Relaxed structures from a DFT study of Ga on Ti's site at the coherent twin boundary through the cations on (111) in TiN (Fm-3m)

They can include metastable forms and reference structures, such as a clean host or a free molecule. Learned potentials proposed many of the starting structures, and made any amorphous part.

A guest at one site (GaN126Ti125), relaxed in r2SCAN:
252
Lattice="8.9782 0 0 -4.4891 7.7754 0 0 0 34.3876" pbc="T T T"
Ti 4.489 0.863 1.144
Ti 7.482 0.863 1.144
Ti 0.001 3.456 1.144
Ti 2.992 3.456 1.144
Ti 5.985 3.456 1.147
Ti -1.496 6.048 1.144
Ti 1.496 6.048 1.144
Ti 4.488 6.048 1.144
Ti 1.496 0.864 1.151
N -0.002 1.729 2.363
N 2.994 1.729 2.363
N 5.985 1.729 2.362
N -1.497 4.319 2.362
N 1.496 4.319 2.365
N 4.49 4.319 2.362
N -2.993 6.91 2.363
N 0 6.912 2.365
N 2.993 6.912 2.365
Ti 0.002 0.001 3.578
Ti 2.991 0.001 3.578
Ti 5.985 0.005 3.582
Ti -1.493 2.59 3.583
Ti 1.496 2.59 3.578
Ti 4.486 2.59 3.583
Ti -2.993 5.187 3.583
Ti -0.004 5.181 3.582
Ti 2.997 5.181 3.582
N 1.496 0.864 4.803
N 4.491 0.86 4.816
N 7.48 0.86 4.816
N 0.002 3.459 4.816
N 2.991 3.459 4.816
N 5.985 3.456 4.813
N -1.492 6.047 4.816
N 1.496 6.048 4.805
N 4.485 6.047 4.816
Ti -0.003 1.729 6.017
Ti 2.996 1.729 6.017
Ti 5.985 1.733 6.036
Ti -1.501 4.317 6.036
Ti 1.496 4.331 6.032
Ti 4.494 4.317 6.036
Ti -2.993 6.908 6.017
Ti 0.01 6.906 6.032
Ti 2.983 6.906 6.032
N 0.006 0.004 7.223
N 2.987 0.004 7.223
N 5.985 0 7.228
N -1.493 2.59 7.23
N 1.496 2.585 7.223
N 4.486 2.59 7.23
N -2.993 5.187 7.23
N 0 5.184 7.228
N 2.992 5.184 7.228
Ga 1.496 0.864 8.524
Ti 4.516 0.855 8.524
Ti 7.455 0.855 8.524
Ti -0.006 3.484 8.524
Ti 2.998 3.484 8.524
Ti 5.985 3.456 8.524
Ti -1.475 6.029 8.524
Ti 1.496 6.048 8.524
Ti 4.468 6.029 8.524
N 0.006 0.004 9.825
N 2.987 0.004 9.825
N 5.985 0 9.821
N -1.493 2.59 9.819
N 1.496 2.585 9.825
N 4.486 2.59 9.819
N -2.993 5.187 9.819
N 0 5.184 9.821
N 2.992 5.184 9.821
Ti -0.003 1.729 11.032
Ti 2.996 1.729 11.032
Ti 5.985 1.733 11.012
Ti -1.501 4.317 11.012
Ti 1.496 4.331 11.017
Ti 4.494 4.317 11.012
Ti -2.993 6.908 11.032
Ti 0.01 6.906 11.017
Ti 2.983 6.906 11.017
N 1.496 0.864 12.246
N 4.491 0.86 12.232
N 7.48 0.86 12.232
N 0.002 3.459 12.232
N 2.991 3.459 12.232
N 5.985 3.456 12.235
N -1.492 6.047 12.232
N 1.496 6.048 12.243
N 4.485 6.047 12.232
Ti 0.002 0.001 13.47
Ti 2.991 0.001 13.47
Ti 5.985 0.005 13.466
Ti -1.493 2.59 13.465
Ti 1.496 2.59 13.47
Ti 4.486 2.59 13.465
Ti -2.993 5.187 13.465
Ti -0.004 5.181 13.466
Ti 2.997 5.181 13.466
N -0.002 1.729 14.686
N 2.994 1.729 14.686
N 5.985 1.729 14.686
N -1.497 4.319 14.686
N 1.496 4.319 14.684
N 4.49 4.319 14.686
N -2.993 6.91 14.686
N 0 6.912 14.684
N 2.993 6.912 14.684
Ti 1.496 0.864 15.897
Ti 4.489 0.863 15.904
Ti 7.482 0.863 15.904
Ti 0.001 3.456 15.904
Ti 2.992 3.456 15.904
Ti 5.985 3.456 15.902
Ti -1.496 6.048 15.904
Ti 1.496 6.048 15.904
Ti 4.488 6.048 15.904
N 0.001 0 17.126
N 2.992 0 17.126
N 5.985 0.001 17.125
N -1.497 2.592 17.124
N 1.496 2.591 17.126
N 4.49 2.592 17.124
N -2.993 5.183 17.124
N -0.001 5.183 17.125
N 2.993 5.183 17.125
Ti -0.001 1.728 18.349
Ti 2.994 1.728 18.349
Ti 5.985 1.728 18.348
Ti -1.496 4.32 18.348
Ti 1.496 4.322 18.349
Ti 4.489 4.32 18.348
Ti -2.993 6.91 18.349
Ti 0.002 6.91 18.349
Ti 2.991 6.91 18.349
N 1.496 0.864 19.564
N 4.489 0.864 19.565
N 7.482 0.864 19.565
N 0.001 3.455 19.565
N 2.992 3.455 19.565
N 5.985 3.456 19.565
N -1.496 6.048 19.565
N 1.496 6.048 19.566
N 4.489 6.048 19.565
Ti 0.001 0.001 20.781
Ti 2.991 0.001 20.781
Ti 5.985 0 20.778
Ti -1.497 2.592 20.78
Ti 1.496 2.59 20.781
Ti 4.489 2.592 20.78
Ti -2.993 5.183 20.78
Ti 0 5.183 20.778
Ti 2.993 5.183 20.778
N 0 1.728 22.016
N 2.993 1.728 22.016
N 5.985 1.728 22.017
N -1.496 4.32 22.017
N 1.496 4.32 22.017
N 4.489 4.32 22.017
N -2.993 6.911 22.016
N 0.001 6.911 22.017
N 2.992 6.911 22.017
Ti 1.496 0.864 23.236
Ti 4.488 0.864 23.235
Ti 7.483 0.864 23.235
Ti 0 3.455 23.235
Ti 2.993 3.455 23.235
Ti 5.985 3.456 23.237
Ti -1.497 6.048 23.235
Ti 1.496 6.048 23.239
Ti 4.49 6.048 23.235
N 0 0 24.424
N 2.993 0 24.424
N 5.985 0 24.424
N -1.497 2.592 24.424
N 1.496 2.592 24.424
N 4.49 2.592 24.424
N -2.993 5.183 24.424
N 0 5.184 24.424
N 2.993 5.184 24.424
Ti 0 1.728 25.718
Ti 2.993 1.728 25.718
Ti 5.985 1.727 25.718
Ti -1.496 4.32 25.718
Ti 1.496 4.319 25.718
Ti 4.488 4.32 25.718
Ti -2.993 6.911 25.718
Ti 0 6.912 25.718
Ti 2.993 6.912 25.718
N 0 0 27.012
N 2.993 0 27.012
N 5.985 0 27.012
N -1.497 2.592 27.012
N 1.496 2.592 27.012
N 4.49 2.592 27.012
N -2.993 5.183 27.012
N 0 5.184 27.012
N 2.993 5.184 27.012
Ti 1.496 0.864 28.2
Ti 4.488 0.864 28.201
Ti 7.483 0.864 28.201
Ti 0 3.455 28.201
Ti 2.993 3.455 28.201
Ti 5.985 3.456 28.199
Ti -1.497 6.048 28.201
Ti 1.496 6.048 28.197
Ti 4.49 6.048 28.201
N 0 1.728 29.42
N 2.993 1.728 29.42
N 5.985 1.728 29.419
N -1.496 4.32 29.419
N 1.496 4.32 29.419
N 4.489 4.32 29.419
N -2.993 6.911 29.42
N 0.001 6.911 29.419
N 2.992 6.911 29.419
Ti 0.001 0.001 30.655
Ti 2.991 0.001 30.655
Ti 5.985 0 30.658
Ti -1.497 2.592 30.656
Ti 1.496 2.59 30.655
Ti 4.489 2.592 30.656
Ti -2.993 5.183 30.656
Ti 0 5.183 30.658
Ti 2.993 5.183 30.658
N 1.496 0.864 31.872
N 4.489 0.864 31.871
N 7.482 0.864 31.871
N 0.001 3.455 31.871
N 2.992 3.455 31.871
N 5.985 3.456 31.871
N -1.496 6.048 31.871
N 1.496 6.048 31.87
N 4.489 6.048 31.871
Ti -0.001 1.728 33.087
Ti 2.994 1.728 33.087
Ti 5.985 1.728 33.088
Ti -1.496 4.32 33.088
Ti 1.496 4.322 33.087
Ti 4.489 4.32 33.088
Ti -2.993 6.91 33.087
Ti 0.002 6.91 33.087
Ti 2.991 6.91 33.087
N 0.001 0 34.31
N 2.992 0 34.31
N 5.985 0.001 34.311
N -1.497 2.592 34.312
N 1.496 2.591 34.31
N 4.49 2.592 34.312
N -2.993 5.183 34.312
N -0.001 5.183 34.311
N 2.993 5.183 34.311

A guest at one site (GaN126Ti125), relaxed in r2SCAN:
252
Lattice="8.9782 0 0 -4.4891 7.7754 0 0 0 34.3876" pbc="T T T"
Ti 1.501 0.867 1.151
Ti 4.485 0.867 1.151
Ti 7.482 0.869 1.159
Ti 0.002 3.455 1.151
Ti 2.993 3.45 1.151
Ti 5.984 3.455 1.151
Ti -1.496 6.049 1.151
Ti 1.492 6.045 1.159
Ti 4.494 6.045 1.159
N 0 1.725 2.37
N 2.993 1.728 2.37
N 5.985 1.725 2.37
N -1.496 4.32 2.367
N 1.499 4.321 2.37
N 4.487 4.321 2.37
N -2.995 6.913 2.37
N 0.002 6.913 2.37
N 2.993 6.911 2.355
Ti -1.496 2.594 3.587
Ti 1.486 2.598 3.565
Ti 4.499 2.598 3.565
Ti -2.991 5.182 3.587
Ti -0.002 5.182 3.587
Ti 2.993 5.205 3.574
Ti -1.496 7.763 3.565
Ti 1.515 7.764 3.574
Ti 4.47 7.764 3.574
N 1.509 0.871 4.822
N 4.477 0.871 4.822
N 7.482 0.863 4.819
N 2.993 3.442 4.822
N 0.001 3.455 4.822
N 5.985 3.455 4.822
N -1.496 6.048 4.822
N 1.497 6.048 4.819
N 4.489 6.048 4.819
Ti -0.013 1.729 6.046
Ga 2.993 1.728 6.046
Ti 5.998 1.729 6.046
Ti -1.496 4.32 6.042
Ti 1.489 4.33 6.046
Ti 4.497 4.33 6.046
Ti -2.998 6.9 6.046
Ti 0.005 6.9 6.046
Ti 2.993 6.911 6.038
N 0 0 7.232
N 2.993 0.025 7.211
N 5.985 0 7.232
N -1.496 2.593 7.235
N 1.518 2.58 7.211
N 4.468 2.58 7.211
N -2.992 5.183 7.235
N -0.001 5.183 7.235
N 2.993 5.183 7.232
Ti 1.496 0.864 8.535
Ti 4.489 0.864 8.535
Ti 7.482 0.86 8.524
Ti -0.005 3.459 8.536
Ti 2.993 3.456 8.535
Ti 5.99 3.459 8.536
Ti -1.496 6.042 8.536
Ti 1.5 6.049 8.524
Ti 4.486 6.049 8.524
N 0.001 0.001 9.822
N 5.984 0.001 9.822
N -1.496 2.595 9.822
N 1.492 2.594 9.814
N 4.493 2.594 9.814
N -2.99 5.182 9.822
N -0.003 5.182 9.822
N 2.993 5.182 9.822
N -1.496 7.77 9.814
Ti -0.001 1.729 11.003
Ti 2.993 1.728 10.997
Ti 5.986 1.729 11.003
Ti -1.496 4.32 11.023
Ti 1.494 4.32 11.003
Ti 4.491 4.32 11.003
Ti -2.992 6.91 11.003
Ti -0.001 6.91 11.003
Ti 2.993 6.911 11.017
N 1.497 0.864 12.227
N 4.489 0.864 12.227
N 7.482 0.865 12.228
N 0.002 3.455 12.229
N 2.993 3.455 12.227
N 5.984 3.455 12.229
N -1.496 6.049 12.229
N 1.495 6.047 12.228
N 4.49 6.047 12.228
Ti 0 0 13.468
Ti 5.986 0 13.468
Ti 1.494 2.593 13.468
Ti 4.491 2.593 13.468
Ti 7.482 2.589 13.468
Ti 0.002 5.185 13.468
Ti 2.993 5.184 13.468
Ti 5.983 5.185 13.468
Ti -1.496 7.773 13.468
N 0.001 1.728 14.681
N 2.993 1.728 14.677
N 5.985 1.728 14.681
N -1.496 4.32 14.68
N 1.497 4.319 14.681
N 4.489 4.319 14.681
N -2.992 6.912 14.681
N 0 6.912 14.681
N 2.993 6.911 14.679
Ti 1.497 0.865 15.896
Ti 4.488 0.865 15.896
Ti 7.482 0.864 15.895
Ti 0 3.456 15.898
Ti 2.993 3.454 15.896
Ti 5.986 3.456 15.898
Ti -1.496 6.047 15.898
Ti 1.496 6.047 15.895
Ti 4.489 6.047 15.895
N 0 0 17.122
N 2.993 0 17.122
N 5.986 0 17.122
N -1.496 2.592 17.122
N 1.497 2.592 17.122
N 4.489 2.592 17.122
N -2.993 5.184 17.122
N 0 5.184 17.122
N 2.993 5.184 17.122
Ti 0 1.728 18.347
Ti 2.993 1.728 18.347
Ti 5.986 1.728 18.347
Ti -1.496 4.32 18.347
Ti 1.496 4.32 18.347
Ti 4.489 4.32 18.347
Ti -2.993 6.911 18.347
Ti 0 6.911 18.347
Ti 2.993 6.911 18.349
N 1.496 0.864 19.563
N 4.489 0.864 19.563
N 7.482 0.864 19.563
N 0 3.456 19.563
N 2.993 3.456 19.563
N 5.986 3.456 19.563
N -1.496 6.047 19.563
N 1.496 6.047 19.563
N 4.489 6.047 19.563
Ti 0 0 20.777
Ti 2.993 0 20.777
Ti 5.986 0 20.777
Ti -1.496 2.591 20.777
Ti 1.497 2.592 20.777
Ti 4.489 2.592 20.777
Ti -2.993 5.184 20.777
Ti 0 5.184 20.777
Ti 2.993 5.184 20.777
N 0 1.728 22.015
N 2.993 1.728 22.016
N 5.985 1.728 22.015
N -1.496 4.32 22.015
N 1.496 4.32 22.015
N 4.489 4.32 22.015
N -2.993 6.912 22.015
N 0 6.912 22.015
N 2.993 6.911 22.015
Ti 1.496 0.864 23.235
Ti 4.489 0.864 23.235
Ti 7.482 0.864 23.235
Ti 0 3.456 23.235
Ti 2.993 3.456 23.235
Ti 5.985 3.456 23.235
Ti -1.496 6.048 23.235
Ti 1.496 6.047 23.235
Ti 4.489 6.047 23.235
N 0 0 24.424
N 2.993 0 24.424
N 5.986 0 24.424
N -1.496 2.592 24.424
N 1.496 2.592 24.424
N 4.489 2.592 24.424
N -2.993 5.184 24.424
N 0 5.184 24.424
N 2.993 5.184 24.424
Ti 0 1.728 25.718
Ti 2.993 1.728 25.719
Ti 5.985 1.728 25.718
Ti -1.496 4.32 25.718
Ti 1.497 4.32 25.718
Ti 4.489 4.32 25.718
Ti -2.993 6.912 25.718
Ti 0 6.912 25.718
Ti 2.993 6.911 25.718
N 0 0 27.012
N 2.993 0 27.013
N 5.986 0 27.012
N -1.496 2.592 27.012
N 1.496 2.592 27.013
N 4.489 2.592 27.013
N -2.993 5.184 27.012
N 0 5.184 27.012
N 2.993 5.184 27.012
Ti 1.496 0.863 28.199
Ti 4.49 0.863 28.199
Ti 7.482 0.865 28.201
Ti 0 3.456 28.2
Ti 2.993 3.457 28.199
Ti 5.985 3.456 28.2
Ti -1.496 6.048 28.2
Ti 1.496 6.047 28.201
Ti 4.49 6.047 28.201
N 0.001 1.728 29.42
N 2.993 1.728 29.421
N 5.985 1.728 29.42
N -1.496 4.32 29.421
N 1.497 4.319 29.42
N 4.489 4.319 29.42
N -2.992 6.912 29.42
N -0.001 6.912 29.42
N 2.993 6.911 29.42
Ti 5.987 -0.001 30.659
Ti 8.977 -0.001 30.659
Ti 1.495 2.593 30.66
Ti 4.491 2.593 30.66
Ti 7.482 2.589 30.66
Ti 0.002 5.185 30.66
Ti 2.993 5.185 30.659
Ti 5.983 5.185 30.66
Ti -1.496 7.774 30.66
N 1.497 0.864 31.872
N 4.489 0.864 31.872
N 7.482 0.865 31.874
N -0.001 3.456 31.873
N 2.993 3.456 31.872
N 5.986 3.456 31.873
N -1.496 6.047 31.873
N 1.495 6.047 31.874
N 4.49 6.047 31.874
Ti 0.001 1.728 33.088
Ti 2.993 1.728 33.094
Ti 5.985 1.728 33.088
Ti -1.496 4.32 33.089
Ti 1.497 4.319 33.088
Ti 4.489 4.319 33.088
Ti -2.992 6.912 33.088
Ti -0.001 6.912 33.088
Ti 2.993 6.911 33.079
N 5.987 -0.001 34.314
N 8.977 -0.001 34.314
N -1.496 2.591 34.312
N 1.495 2.593 34.313
N 4.491 2.593 34.313
N -2.993 5.184 34.312
N 0.001 5.184 34.312
N 2.993 5.185 34.314
N -1.496 7.774 34.313

A guest at one site (GaN126Ti125), relaxed in r2SCAN:
252
Lattice="8.9782 0 0 -4.4891 7.7754 0 0 0 34.3876" pbc="T T T"
Ti 1.503 0.868 1.13
Ti 7.475 0.868 1.13
Ti 4.489 6.04 1.13
Ti 4.489 0.871 1.152
Ti 0 3.473 1.151
Ti 2.999 3.452 1.152
Ti 5.979 3.452 1.152
Ti -1.481 6.039 1.151
Ti 1.481 6.039 1.151
N 0 1.702 2.39
N 2.991 1.727 2.368
N 5.988 1.727 2.368
N -1.492 4.322 2.36
N 1.492 4.322 2.36
N 4.489 4.322 2.368
N -3.015 6.925 2.39
N 0 6.907 2.36
N 3.015 6.925 2.39
Ga 0 0 3.603
Ti -1.51 2.621 3.58
Ti 1.51 2.621 3.58
Ti 4.489 2.592 3.582
Ti -2.975 5.157 3.58
Ti 0 5.184 3.588
Ti 2.975 5.157 3.58
Ti -1.464 7.773 3.58
Ti 1.464 7.773 3.58
N 1.478 0.853 4.81
N 4.489 0.869 4.826
N 7.501 0.853 4.81
N 0 3.452 4.822
N 2.998 3.453 4.826
N 5.981 3.453 4.826
N -1.5 6.05 4.822
N 1.5 6.05 4.822
N 4.489 6.069 4.81
Ti 3.011 1.738 6.04
Ti 5.968 1.738 6.04
Ti -1.493 4.322 6.036
Ti 1.493 4.322 6.036
Ti 4.489 4.299 6.04
Ti 0 6.907 6.036
Ti 0 1.74 6.07
Ti -2.982 6.905 6.07
Ti 2.982 6.905 6.07
N 0 0 7.232
N 2.994 0.003 7.227
N 5.985 0.003 7.227
N 1.5 2.591 7.227
N 4.489 2.592 7.241
N 7.479 2.591 7.227
N 0 5.184 7.231
N 2.995 5.181 7.227
N 5.983 5.181 7.227
Ti 1.495 0.863 8.523
Ti 4.489 0.863 8.522
Ti 7.483 0.863 8.523
Ti 0 3.456 8.524
Ti 2.992 3.456 8.522
Ti 5.987 3.456 8.522
Ti -1.496 6.047 8.524
Ti 1.496 6.047 8.524
Ti 4.489 6.049 8.523
N 0 0 9.82
N 2.991 -0.001 9.817
N 5.987 -0.001 9.817
N -1.495 2.591 9.817
N 1.495 2.591 9.817
N 4.489 2.592 9.821
N -2.993 5.185 9.817
N 0 5.184 9.817
N 2.993 5.185 9.817
Ti 0 1.729 11.011
Ti 2.994 1.729 11.008
Ti 5.984 1.729 11.008
Ti -1.496 4.32 11.01
Ti 1.496 4.32 11.01
Ti 4.489 4.318 11.008
Ti -2.992 6.911 11.011
Ti 0 6.912 11.01
Ti 2.992 6.911 11.011
N 1.497 0.864 12.227
N 4.489 0.864 12.228
N 7.482 0.864 12.227
N 0 3.456 12.228
N 2.993 3.456 12.228
N 5.986 3.456 12.228
N -1.496 6.048 12.228
N 1.496 6.048 12.228
N 4.489 6.047 12.227
Ti 0 0 13.465
Ti 2.992 0 13.465
Ti 5.986 0 13.465
Ti -1.497 2.591 13.465
Ti 1.497 2.591 13.465
Ti 4.489 2.592 13.464
Ti -2.993 5.184 13.465
Ti 0 5.184 13.465
Ti 2.993 5.184 13.465
N 0 1.728 14.68
N 2.993 1.728 14.681
N 5.985 1.728 14.681
N -1.496 4.32 14.68
N 1.496 4.32 14.68
N 4.489 4.319 14.681
N -2.992 6.911 14.68
N 0 6.911 14.68
N 2.992 6.911 14.68
Ti 1.496 0.864 15.896
Ti 4.489 0.864 15.896
Ti 7.482 0.864 15.896
Ti 0 3.456 15.898
Ti 2.993 3.456 15.896
Ti 5.985 3.456 15.896
Ti -1.496 6.047 15.898
Ti 1.496 6.047 15.898
Ti 4.489 6.048 15.896
N 0 0 17.121
N 2.993 0 17.121
N 5.986 0 17.121
N -1.497 2.592 17.121
N 1.497 2.592 17.121
N 4.489 2.592 17.121
N -2.993 5.183 17.121
N 0 5.184 17.121
N 2.993 5.183 17.121
Ti 0 1.728 18.346
Ti 2.993 1.728 18.346
Ti 5.986 1.728 18.346
Ti -1.496 4.32 18.346
Ti 1.496 4.32 18.346
Ti 4.489 4.32 18.346
Ti -2.993 6.911 18.346
Ti 0 6.911 18.346
Ti 2.993 6.911 18.346
N 1.496 0.864 19.562
N 4.489 0.864 19.562
N 7.482 0.864 19.562
N 0 3.456 19.563
N 2.993 3.456 19.562
N 5.986 3.456 19.562
N -1.497 6.048 19.563
N 1.497 6.048 19.563
N 4.489 6.048 19.562
Ti 0 0 20.776
Ti 2.993 0 20.776
Ti 5.985 0 20.776
Ti -1.497 2.592 20.776
Ti 1.497 2.592 20.776
Ti 4.489 2.592 20.777
Ti -2.993 5.183 20.776
Ti 0 5.184 20.776
Ti 2.993 5.183 20.776
N 0 1.728 22.015
N 2.993 1.728 22.015
N 5.986 1.728 22.015
N -1.496 4.32 22.015
N 1.496 4.32 22.015
N 4.489 4.32 22.015
N -2.993 6.911 22.015
N 0 6.911 22.015
N 2.993 6.911 22.015
Ti 1.496 0.864 23.236
Ti 4.489 0.864 23.235
Ti 7.482 0.864 23.236
Ti 0 3.456 23.236
Ti 2.993 3.456 23.235
Ti 5.986 3.456 23.235
Ti -1.496 6.047 23.236
Ti 1.496 6.047 23.236
Ti 4.489 6.048 23.236
N 0 0 24.422
N 2.993 0 24.423
N 5.985 0 24.423
N -1.497 2.592 24.423
N 1.497 2.592 24.423
N 4.489 2.592 24.424
N -2.993 5.183 24.423
N 0 5.184 24.424
N 2.993 5.183 24.423
Ti 0 1.727 25.716
Ti 2.992 1.728 25.717
Ti 5.986 1.728 25.717
Ti -1.497 4.32 25.717
Ti 1.497 4.32 25.717
Ti 4.489 4.32 25.717
Ti -2.993 6.912 25.716
Ti 0 6.912 25.717
Ti 2.993 6.912 25.716
N 0 0 27.012
N 2.992 0 27.011
N 5.986 0 27.011
N -1.496 2.591 27.011
N 1.496 2.591 27.011
N 4.489 2.592 27.012
N -2.993 5.184 27.011
N 0 5.184 27.012
N 2.993 5.184 27.011
Ti 1.498 0.865 28.202
Ti 4.489 0.862 28.201
Ti 7.481 0.865 28.202
Ti 0 3.458 28.203
Ti 2.991 3.456 28.201
Ti 5.987 3.456 28.201
Ti -1.494 6.046 28.203
Ti 1.494 6.046 28.203
Ti 4.489 6.046 28.202
N 0 1.726 29.42
N 2.993 1.728 29.422
N 5.985 1.728 29.422
N -1.498 4.319 29.421
N 1.498 4.319 29.421
N 4.489 4.319 29.422
N -2.994 6.912 29.42
N 0 6.914 29.421
N 2.994 6.912 29.42
Ti 0 0 30.666
Ti -1.493 2.594 30.657
Ti 1.493 2.594 30.657
Ti 4.489 2.592 30.661
Ti -2.989 5.185 30.657
Ti 0 5.184 30.652
Ti 2.989 5.185 30.657
Ti -1.496 7.771 30.657
Ti 1.496 7.771 30.657
N 1.499 0.865 31.871
N 4.489 0.865 31.871
N 7.479 0.865 31.871
N 0 3.455 31.876
N 2.994 3.455 31.871
N 5.985 3.455 31.871
N -1.497 6.048 31.876
N 1.497 6.048 31.876
N 4.489 6.045 31.871
Ti 0 1.722 33.092
Ti 2.988 1.725 33.092
Ti 5.99 1.725 33.092
Ti -1.503 4.316 33.09
Ti 1.503 4.316 33.09
Ti 4.489 4.325 33.092
Ti -2.998 6.914 33.092
Ti 0 6.919 33.09
Ti 2.998 6.914 33.092
N 0 0 34.314
N -1.493 2.595 34.318
N 1.493 2.595 34.318
N 4.489 2.592 34.308
N -2.988 5.185 34.318
N 0 5.184 34.305
N 2.988 5.185 34.318
N -1.495 7.771 34.318
N 1.495 7.771 34.318
